Relaxed point defects in NbGe4Mo7Si12 (P4/mmm)

Each is one defect in a periodic cell, named by the atoms that it adds and removes. Nearby atoms may have rearranged, and its site needn't be the most stable one. Unless it was free, the lattice is the bulk crystal's, which may come from another functional.

One interstitial H atom (Ge16HMo28Nb4Si48), relaxed in r2SCAN with the lattice free:
97
Lattice="0 -6.4828 0 6.4776 6.4828 0 -16.1941 -16.2071 31.8787" pbc="T T T"
Nb -0.001 -6.478 0.006
Nb -0.001 -3.251 0.006
Nb 3.238 0.003 0.01
Nb 3.238 3.233 0.01
Ge 1.623 -1.623 1.435
Ge 4.853 -1.623 1.435
Ge 1.617 1.618 1.43
Ge 4.859 1.618 1.43
Ge -0.001 -3.242 2.91
Ge -0.001 -0.004 2.91
Ge 3.238 -0.002 2.909
Ge 3.238 3.238 2.909
Mo -1.62 -4.864 4.268
Mo -1.621 -1.623 4.268
Mo 1.619 -1.623 4.268
Mo 1.619 1.618 4.268
Si -0.001 -3.244 5.546
Si -0.001 -0.002 5.546
Si 3.238 -0.002 5.546
Si 3.238 3.239 5.546
Si -1.62 -4.864 6.865
Si -1.62 -1.623 6.865
Si 1.619 -1.623 6.865
Si 1.619 1.618 6.865
Mo -3.24 -6.485 8.155
Mo -3.24 -3.244 8.155
Mo -0.001 -3.244 8.155
Mo -0.001 -0.002 8.155
Si -1.62 -4.864 9.431
Si -1.62 -1.623 9.431
Si 1.619 -1.623 9.431
Si 1.619 1.618 9.431
Si -3.24 -6.485 10.766
Si -3.24 -3.244 10.766
Si -0.001 -3.244 10.766
Si -0.001 -0.002 10.766
Mo -4.859 -8.106 12.048
Mo -4.859 -4.864 12.048
Mo -1.62 -4.864 12.048
Mo -1.62 -1.623 12.048
Si -6.478 -9.727 13.327
Si -6.478 -6.485 13.327
Si -3.24 -6.485 13.327
Si -3.24 -3.244 13.327
Si -4.859 -8.106 14.66
Si -4.859 -4.864 14.66
Si -1.62 -4.864 14.66
Si -1.62 -1.623 14.66
Mo -6.478 -9.727 15.942
Mo -6.478 -6.485 15.942
Mo -3.24 -6.485 15.942
Mo -3.24 -3.244 15.942
Si -8.098 -11.347 17.221
Si -8.098 -8.106 17.221
Si -4.859 -8.106 17.221
Si -4.859 -4.864 17.221
Si -6.478 -9.727 18.554
Si -6.478 -6.485 18.554
Si -3.24 -6.485 18.554
Si -3.24 -3.244 18.554
Mo -8.098 -11.347 19.835
Mo -8.098 -8.106 19.835
Mo -4.859 -8.106 19.835
Mo -4.859 -4.864 19.835
Si -9.717 -12.968 21.114
Si -9.717 -9.727 21.114
Si -6.478 -9.726 21.114
Si -6.478 -6.485 21.114
Si -11.336 -14.589 22.449
Si -11.337 -11.347 22.449
Si -8.098 -11.347 22.449
Si -8.098 -8.106 22.449
Mo -9.717 -12.967 23.728
Mo -9.717 -9.727 23.728
Mo -6.478 -9.727 23.728
Mo -6.478 -6.485 23.728
Si -11.335 -14.589 25.014
Si -11.336 -11.347 25.014
Si -8.099 -11.347 25.014
Si -8.099 -8.106 25.014
Si -12.956 -19.445 26.328
Si -12.956 -16.215 26.328
Si -9.717 -12.96 26.335
Si -9.717 -9.734 26.335
Mo -11.333 -14.589 27.608
Mo -8.102 -14.589 27.608
Mo -11.339 -11.347 27.621
Mo -8.096 -11.347 27.621
Ge -12.956 -16.166 28.946
Ge -12.956 -13.012 28.946
Ge -9.717 -16.19 28.971
Ge -9.717 -12.987 28.971
Ge -14.446 -17.83 30.419
Ge -11.466 -17.83 30.419
Ge -14.572 -14.589 30.479
Ge -11.34 -14.589 30.479
H -9.717 -11.347 30.958
